Relaxed structures: amorphous Zn53Si30W17 oxide

A learned potential made each cell by melting and quenching, and DFT then relaxed it at 0 K.

A cell of the glass, with its volume free (O62Si12W6Zn20), relaxed in r2SCAN+rVV10:
100
Lattice="11.1911 0 0 0 11.1911 0 0 0 11.1911" pbc="T T T"
Zn 3.674 9.674 0.339
O 4.318 0.657 0.39
O 10.858 6.194 0.527
O 0.702 1.434 0.688
O 9.819 3.216 0.659
Zn 9.832 7.788 0.687
O 2.65 7.898 0.725
Zn 2.594 1.573 0.95
Si 10.949 2.443 1.556
O 0.02 10.239 1.562
O 3.13 5.473 1.778
O 0.703 3.698 1.998
Si 3.283 7.098 1.973
O 4.859 7.448 1.957
Zn 10.868 5.445 2.268
O 3.87 10.052 2.277
O 9.696 8.016 2.582
O 7.052 8.602 2.64
O 10.308 1.653 2.8
O 3.016 1.519 2.862
Zn 2.175 4.363 3.012
O 7.446 3.023 3.069
O 8.808 10.588 3.115
O 6.578 5.992 3.157
Si 5.918 7.584 3.166
Si 8.537 8.994 3.151
Zn 10.87 10.985 3.289
Zn 8.487 1.317 3.414
O 2.622 7.516 3.402
O 9.306 5.254 3.556
W 3.311 11.083 3.594
W 7.627 4.653 3.786
O 0.799 5.693 3.855
O 1.696 10.459 4.073
Si 1.535 6.999 4.474
Zn 9.95 6.906 4.646
O 5.293 7.896 4.568
O 2.822 3.776 4.685
O 8.605 8.398 4.708
O 0.359 8.056 4.822
O 4.532 11.094 4.895
O 10.732 0.046 5.268
O 8.794 1.844 5.32
O 7.348 4.633 5.512
O 0.154 2.637 5.626
Zn 0.61 9.749 5.732
Si 10.231 1.422 5.93
O 2.246 6.622 5.903
W 1.952 2.913 5.961
O 7.591 10.366 6.024
O 2.66 1.318 6.097
Zn 7.288 0.941 6.223
Si 8.234 8.954 6.216
Zn 5.4 8.611 6.285
O 9.558 6.287 6.546
O 7.199 7.827 6.78
Zn 4.473 0.674 6.855
O 5.969 1.976 6.926
Zn 7.623 5.956 7.035
O 9.719 8.895 6.969
O 2.059 9.368 6.982
O 10.185 1.254 7.528
O 2.242 3.748 7.483
O 4.168 7.523 7.464
W 2.339 7.689 7.475
O 5.14 10.122 7.523
Si 10.079 7.408 7.613
O 0.465 7.255 7.851
Zn 6.883 2.939 8.251
O 6.947 4.871 8.473
O 3.697 1.383 8.643
O 7.331 9.438 8.898
O 9.172 7.342 8.966
Si 5.824 10.035 8.993
Si 10.069 1.772 9.066
O 8.553 2.329 9.285
Zn 1.895 3.337 9.341
O 2.502 7.562 9.296
O 11.156 2.946 9.352
O 6.004 0.361 9.553
Zn 4.507 7.397 9.556
O 6.71 7.113 9.719
Si 7.955 8.178 9.725
Si 6.488 5.495 9.947
O 10.392 0.408 9.957
W 4.709 1.609 10.093
O 5.962 2.905 10.135
O 4.851 5.563 10.138
O 4.876 9.23 10.056
O 1.632 5.064 10.276
O 0.073 8.855 10.491
Zn 1.271 7.023 10.732
O 3.241 2.869 10.76
Zn 11.035 4.456 10.758
O 2.078 10.674 10.779
Zn 8.133 3.308 10.908
W 0.33 10.538 11.039
Zn 3.385 4.822 11.134
O 8.405 8.678 11.147
O 7.392 4.986 11.164

A cell of the glass, with its volume free (O63Si11W7Zn20), relaxed in r2SCAN+rVV10:
101
Lattice="11.013 0 0 0 11.013 0 0 0 11.013" pbc="T T T"
O 3.926 0.118 0.01
Zn 10.894 2.692 0.688
O 6.408 7.436 0.696
O 9.029 3.238 0.923
Zn 4.418 7.66 0.913
Zn 1.568 8.485 1.015
O 10.852 9.612 1.099
W 8.001 4.651 1.21
O 3.854 2.966 1.266
O 1.035 4.175 1.321
O 1.753 0.278 1.417
O 6.146 4.439 1.425
O 6.644 0.355 1.537
O 3.205 6.173 1.538
Si 3.29 10.772 1.454
Zn 9.744 7.848 1.615
O 3.273 9.158 1.674
O 0.602 6.972 1.839
O 8.807 6.085 1.877
O 10.477 1.269 1.974
Si 0.293 10.894 2.022
W 1.651 5.524 2.288
O 8.381 9.101 2.32
O 3.99 0.658 2.629
Zn 5.165 5.409 2.843
W 7.415 10.49 2.868
W 3.467 2.637 3.085
O 5.269 7.348 3.068
O 8.231 3.758 3.206
O 3.435 4.469 3.315
Zn 9.495 2.217 3.458
O 1.843 2.263 3.499
O 0.397 10.262 3.518
O 8.373 0.643 3.776
O 1.08 5.278 3.953
O 6.101 9.899 3.974
Zn 4.701 0.235 4.434
O 4.619 2.318 4.459
O 6.161 4.869 4.46
O 3.549 9.442 4.453
Si 7.696 4.329 4.626
W 4.657 8.062 4.628
O 10.459 2.657 5.076
O 3.507 6.815 5.146
Si 0.329 10.114 5.119
O 8.705 5.464 5.178
Zn 0.636 4.4 5.585
O 9.814 9.845 5.57
O 7.721 3.113 5.714
Zn 4.932 4.02 5.686
O 0.945 0.489 5.769
O 1.254 8.942 5.753
O 5.641 8.187 6.127
Si 0.148 1.843 6.284
O 4.396 10.951 6.297
O 3.313 4.311 6.534
O 10.907 6.014 6.519
O 8.767 7.629 6.539
Zn 2.78 9.896 6.454
Si 9.269 6.082 6.57
O 5.776 2.006 6.882
O 1.083 3.006 6.916
Zn 3.151 6.065 6.917
Si 9.237 9.136 6.931
Si 6.983 3.064 7.164
Zn 0.645 7.693 7.19
O 6.172 4.447 7.371
O 7.963 9.981 7.42
Si 4.861 0.859 7.538
O 10.251 1.297 7.525
Zn 6.198 9.19 7.641
Zn 2.713 3.141 7.918
O 8.741 5.318 7.895
O 10.42 8.964 8.038
O 2.287 7.16 8.091
O 3.552 1.443 8.252
O 3.015 9.627 8.344
O 7.895 2.515 8.371
O 5.804 10.99 8.547
Zn 7.867 0.531 8.583
Zn 6.816 5.62 8.75
O 6.837 7.611 8.823
Si 10.561 1.222 9.143
Zn 9.147 3.891 9.151
Si 2.751 8.27 9.229
Zn 2.721 0.209 9.499
O 0.865 0.413 9.567
O 9.381 0.283 9.757
O 10.599 2.754 9.752
O 3.166 3.612 9.759
Zn 10.683 9.605 9.944
O 5.31 5.21 10.045
O 4.041 7.887 10.068
O 1.408 8.517 10.134
O 5.714 2.389 10.209
O 7.991 5.077 10.437
W 7.388 8.201 10.458
O 7.047 9.917 10.452
Zn 5.798 0.442 10.707
W 4.652 3.71 10.716
O 9.166 8.004 10.677

A cell of the glass, with its volume free (O60Si11W6Zn20), relaxed in r2SCAN+rVV10:
97
Lattice="10.802 0 0 0 10.802 0 0 0 10.802" pbc="T T T"
Zn 0.742 6.204 0.163
Zn 3.53 7.203 0.178
O 1.854 2.6 0.289
Zn 3.252 3.935 0.308
O 1.849 8.175 0.598
Si 7.855 1.517 0.745
Zn 5.142 0.081 0.765
O 8.578 0.066 0.756
W 0.118 2.601 0.906
O 10.692 4.409 0.869
O 4.787 4.083 1.326
O 5.03 6.803 1.415
O 8.798 2.595 1.52
O 6.441 1.323 1.57
Zn 6.205 8.311 1.554
O 8.166 8.313 1.679
Si 0.895 8.417 1.87
Si 8.913 9.773 1.893
O 0.114 6.945 2.005
Si 5.276 5.35 2.142
O 10.511 9.529 2.106
O 4.762 9.699 2.305
O 0.34 1.798 2.502
O 2.15 4.404 2.575
O 6.866 5.301 2.625
Zn 8.984 6.773 2.592
Zn 0.387 5.073 2.742
Zn 8.1 3.76 2.925
O 1.835 8.72 3.154
O 8.269 10.374 3.278
Zn 6.877 0.982 3.485
O 9.497 4.979 3.491
O 4.482 5.526 3.616
Si 4.966 9.507 3.885
O 6.056 8.32 4.052
O 4.166 2.946 4.242
W 2.83 4.174 4.232
Zn 6.678 6.464 4.227
Zn 0.699 1.488 4.345
O 7.947 2.339 4.384
O 8.555 7.264 4.438
O 5.423 0.115 4.583
O 2.251 0.265 4.595
Zn 7.901 8.999 4.56
Si 2.081 9.45 4.559
O 3.664 8.898 4.787
O 1.551 3.142 4.943
Zn 3.918 6.904 4.921
Zn 3.909 1.278 5.113
O 2.427 5.701 5.168
Zn 9.009 5.57 5.293
O 10.04 0.962 5.543
O 7.036 5.14 5.599
O 0.98 8.948 5.631
Si 8.794 2.04 5.741
O 9.532 3.423 6.208
O 8.091 9.874 6.21
Zn 10.212 10.004 6.307
O 5.146 6.789 6.439
O 4.692 4.271 6.707
Si 5.919 5.384 6.733
O 10.176 5.794 6.806
Zn 0.706 7.278 6.752
O 7.803 1.545 6.95
O 3.952 1.78 7.068
Si 10.086 4.316 7.475
O 10.113 8.56 7.609
O 3.609 9.509 7.727
W 7.246 10.616 7.666
O 2.204 6.855 7.769
Zn 3.932 7.57 7.793
Si 4.353 3.184 7.853
O 6.353 8.92 7.925
O 0.676 3.891 8.127
O 6.636 5.264 8.177
O 5.645 0.483 8.282
O 1.891 0.732 8.294
W 3.639 0.303 8.436
O 8.954 4.093 8.634
Zn 2.13 5.188 8.572
O 5.615 3.042 8.845
O 3.137 3.503 8.85
O 8.414 10.292 8.904
Zn 1.247 2.323 9.083
W 7.261 3.847 9.338
W 9.464 8.114 9.265
O 4.868 7.39 9.479
Si 6.194 8.326 9.452
O 10.269 6.557 9.564
O 7.689 7.632 9.635
O 7.594 2.106 10.049
O 3.81 0.337 10.204
O 10.365 1.764 10.243
O 10.216 9.104 10.429
O 2.477 5.603 10.494
O 6.069 9.377 10.673
O 7.224 4.751 10.772

A cell of the glass, with its volume free (O63Si11W7Zn20), relaxed in r2SCAN+rVV10:
101
Lattice="11.1594 0 0 0 11.1594 0 0 0 11.1594" pbc="T T T"
O 3.653 3.065 0.062
O 2.332 8.212 0.134
O 8.925 4.86 0.331
Zn 7.015 1.451 0.382
O 2.942 10.69 0.508
O 10.988 6.998 0.634
Zn 9.033 6.93 0.834
O 6.364 3.233 0.891
Zn 11.037 9.81 1.188
Si 2.758 9.291 1.293
O 9.321 9.157 1.491
O 3.037 6.015 1.631
Zn 4.626 3.301 1.746
Zn 7.794 4.081 1.853
O 4.16 8.788 1.934
O 7.97 0.801 1.952
O 4.754 1.19 2.048
O 10.966 0.499 2.25
O 9.577 3.206 2.316
O 6.787 9.267 2.325
O 1.504 9.446 2.33
O 8.264 7.106 2.636
W 9.465 1.473 2.652
Si 8.322 8.758 2.671
Si 5.386 8.837 2.975
W 2.726 5.5 3.25
O 0.884 5.207 3.344
O 3.946 4.133 3.366
Zn 1.144 10.891 3.565
W 4.451 0.672 3.71
O 7.161 4.334 3.683
Zn 6.957 6.266 3.798
O 5.476 7.471 3.809
O 2.705 0.83 3.943
O 4.949 10.081 4.012
O 2.923 6.976 4.208
O 8.734 9.252 4.173
O 9.308 1.391 4.4
O 5.397 1.757 4.702
O 10.435 6.973 4.681
Zn 5.878 3.58 5.034
W 0.255 5.601 5.152
Zn 9.465 10.775 5.213
Zn 8.412 4.428 5.308
O 0.273 10.557 5.252
O 2.084 4.769 5.435
O 10.303 4.296 5.513
Zn 4.266 7.541 5.487
O 7.771 6.255 5.626
Zn 8.741 7.896 5.565
O 5.049 5.066 6.079
O 3.541 2.768 6.343
O 7.319 3.323 6.409
O 1.855 8.777 6.433
Si 1.131 10.244 6.592
O 8.265 11.003 6.575
O 5.528 8.197 6.658
O 2.25 0.245 6.806
W 3.414 4.434 6.75
O 0.624 6.405 6.818
Zn 6.347 6.461 6.946
O 3.213 6.616 7.022
Si 1.848 7.395 7.306
O 8.435 8.498 7.408
O 4.785 0.87 7.775
Si 8.09 10.053 7.808
O 0.152 10.131 7.872
Si 7.209 3.141 8.003
Si 3.234 0.467 8.099
Zn 4.926 8.893 8.284
O 2.863 4.332 8.431
O 7.284 1.575 8.454
O 6.569 10.23 8.477
O 5.842 3.727 8.591
O 8.632 3.774 8.653
O 3.422 10.089 8.678
Si 6.038 0.609 8.775
O 6.929 6.29 8.751
O 1.584 7.724 8.869
Zn 8.587 7.335 9.004
O 9.041 10.39 9.121
Si 10.513 9.751 9.245
O 2.615 1.381 9.272
O 10.318 8.135 9.439
O 10.483 5.564 9.472
Zn 2.13 3.293 9.943
O 4.999 7.858 9.893
Zn 2.125 9.755 9.991
O 0.152 3.221 10.242
W 9.584 3.677 10.246
W 0.512 6.685 10.178
Si 6.239 6.821 10.158
O 5.653 0.772 10.349
Zn 5.315 3.864 10.376
O 1.889 5.592 10.481
O 0.275 10.234 10.482
O 7.597 7.451 10.817
O 8.824 2.206 10.858
Zn 3.624 6.709 10.945
Zn 3.765 1.102 10.991
O 5.399 5.707 11.027

A cell of the glass, with its volume free (O62Si12W6Zn20), relaxed in r2SCAN+rVV10:
100
Lattice="11.204 0 0 0 11.204 0 0 0 11.204" pbc="T T T"
O 8.66 3.14 0.038
W 2.813 5.829 0.036
O 1.465 10.857 0.432
O 4.236 4.514 0.457
O 10.493 4.854 0.63
W 7.223 6.753 0.599
O 3.187 7.464 0.577
Zn 10.962 0.478 0.847
O 3.155 1.788 0.808
Si 10.219 8.393 0.843
Zn 5.553 9.633 1.038
O 3.863 10.361 0.987
O 8.748 7.622 1.147
O 5.842 7.653 1.145
O 9.98 9.959 1.097
Si 2.721 0.265 1.244
O 6.051 2.589 1.178
Zn 1.804 3.069 1.318
O 7.035 5.205 1.388
O 8.393 0.819 1.538
W 7.829 2.491 1.487
O 11.173 2.389 1.59
O 2.011 5.026 1.569
Zn 0.254 5.809 1.99
O 0.027 7.758 1.957
Zn 5.165 4.245 2.078
Zn 8.462 10.242 2.313
O 6.596 9.974 2.628
O 2.219 0.352 2.792
O 8.482 3.241 2.944
Zn 10.458 3.04 3.289
O 10.883 4.95 3.62
O 6.261 1.16 3.728
Zn 11.053 8.515 3.748
O 5.476 3.803 3.823
O 9.327 9.511 3.847
O 4.346 10.48 3.897
Si 5.941 10.738 3.894
Si 3.115 0.32 4.149
O 3.79 1.812 4.245
Si 5.322 2.349 4.443
O 10.741 2.021 4.892
O 0.592 7.107 4.894
Si 0.226 5.517 5.033
O 6.584 10.308 5.302
O 1.622 4.732 5.35
O 2.209 11.1 5.37
Si 9.494 9.785 5.453
O 11.096 9.598 5.583
O 9.03 0.124 5.858
O 5.746 2.212 6.031
Si 9.798 1.586 6.123
Zn 1.194 1.194 6.175
O 10.356 5.369 6.251
O 8.672 8.659 6.291
Zn 7.058 0.801 6.354
Zn 1.092 8.324 6.386
O 2.579 2.523 6.598
O 8.55 2.499 6.59
Si 2.311 4.121 6.659
Zn 6.721 8.982 6.698
Zn 9.509 7.075 6.915
O 3.737 4.851 6.989
O 2.712 8.927 7.066
O 4.294 0.039 7.303
O 10.857 1.405 7.348
Zn 4.334 1.958 7.305
Zn 9.122 4.157 7.324
O 6.168 7.533 7.707
O 8.267 5.842 7.764
O 6.814 10.648 7.872
O 1.378 4.224 7.971
O 11.181 7.445 8.024
W 3.067 10.295 8.188
O 5.932 4.923 8.445
Si 6.838 6.272 8.369
Si 4.336 4.689 8.498
O 1.983 0.544 8.605
O 10.225 9.817 8.629
Zn 0.405 5.652 8.723
Zn 10.293 0.434 8.938
Zn 1.903 2.466 8.941
O 4.024 3.125 8.967
O 10.167 4.16 9.142
Si 11.193 8.686 9.172
O 1.52 9.123 9.405
O 3.671 5.739 9.522
O 4.077 9.735 9.541
O 8.371 0.786 9.635
W 6.853 11.133 9.613
O 5.604 1.134 9.986
O 7.163 6.579 10.01
O 10.664 1.57 10.424
O 1.283 6.121 10.385
O 1.27 3.434 10.537
O 10.585 8.005 10.54
W 10.607 3.426 10.744
O 6.905 9.801 10.825
Zn 4.595 2.584 10.9
Zn 2.645 9.215 10.989

A cell of the glass, with its volume free (O63Si11W7Zn20), relaxed in r2SCAN+rVV10:
101
Lattice="10.9124 0 0 0 10.9124 0 0 0 10.9124" pbc="T T T"
O 10.036 0.528 0.001
O 1.877 1 0.063
O 1.457 4.013 0.235
W 8.004 7.467 0.415
O 5.093 10.148 0.541
O 9.793 3.168 0.592
O 9.073 6.055 0.638
O 8.877 8.983 0.613
O 2.754 8.987 0.81
Si 1.157 8.793 0.895
Zn 8.364 0.013 1.132
Zn 4.612 2.363 1.131
O 3.795 5.814 1.163
O 6.61 7.334 1.495
Zn 1.141 5.417 1.579
O 0.955 7.371 1.685
O 0.684 9.996 1.883
O 0.445 1.816 2.077
Si 5.506 10.444 2.125
O 7.055 10.175 2.305
O 5.026 1.06 2.441
W 9.639 3.257 2.517
O 8.064 4.059 2.496
O 8.779 1.353 2.616
O 3.889 3.506 2.552
Si 3.903 5.128 2.631
O 10.78 4.596 2.799
Si 0.898 0.389 2.865
O 4.665 9.362 3.028
Zn 5.798 7.724 3.246
O 2.457 5.616 3.316
O 5.257 5.69 3.288
O 2.34 0.501 3.553
Zn 7.008 5.072 3.644
Zn 1.448 7.477 3.561
Zn 3.674 1.832 3.676
O 7.683 6.922 3.917
O 10.662 0.138 4.003
Si 9.323 1.063 4.165
O 10.511 7.587 4.162
O 9.815 2.664 4.319
Zn 3.795 9.386 4.712
W 9.024 7.312 5.047
Zn 2.064 4.883 5.094
O 5.198 7.865 5.098
O 2.237 8.185 5.153
O 4.768 2.333 5.288
O 7.106 3.998 5.346
O 8.479 0.558 5.401
O 4.012 4.92 5.526
O 1.974 3.12 5.777
W 5.389 3.946 6.027
O 9.194 5.875 6.087
O 8.671 8.713 6.09
O 1.289 6.09 6.406
O 3.511 10.314 6.392
O 0.281 1.192 6.559
Si 5.266 7.26 6.57
Si 2.204 7.414 6.608
Zn 4.146 1.226 6.733
Zn 9.551 10.731 6.766
Zn 8.543 3.87 6.941
O 6.01 5.83 6.854
O 10.554 3.807 7.067
O 3.725 7.195 7.145
W 1.023 2.657 7.239
Zn 1.732 10.597 7.193
O 6.044 8.333 7.535
Zn 10.519 5.904 7.602
O 5.349 3.372 7.701
O 1.548 8.246 7.844
O 2.563 1.451 7.898
O 8.059 2.156 7.87
Zn 4.689 9.617 7.853
O 5.563 0.576 8.045
Zn 8 8.351 8.038
O 0.017 10.158 8.038
O 8.165 10.313 8.339
O 9.892 7.713 8.359
O 2.196 3.98 8.5
O 8.276 4.801 8.623
W 7.228 0.874 8.742
Si 0.212 8.69 8.719
Zn 6.621 5.647 8.792
Zn 4.048 3.691 9.119
O 0.272 2.31 9.161
O 0.063 5.358 9.389
O 3.549 9.95 9.364
O 7.346 7.361 9.643
Zn 3.302 0.946 9.672
Si 1.53 4.839 9.735
O 5.015 5.266 9.775
O 2.51 6.139 9.917
O 4.518 2.273 10.244
Zn 9.326 4.634 10.182
O 0.56 8.766 10.3
O 4.577 7.759 10.36
O 7.32 1.04 10.496
Si 4.01 6.269 10.54
Si 3.991 9.219 10.747
W 0.293 1.822 10.907
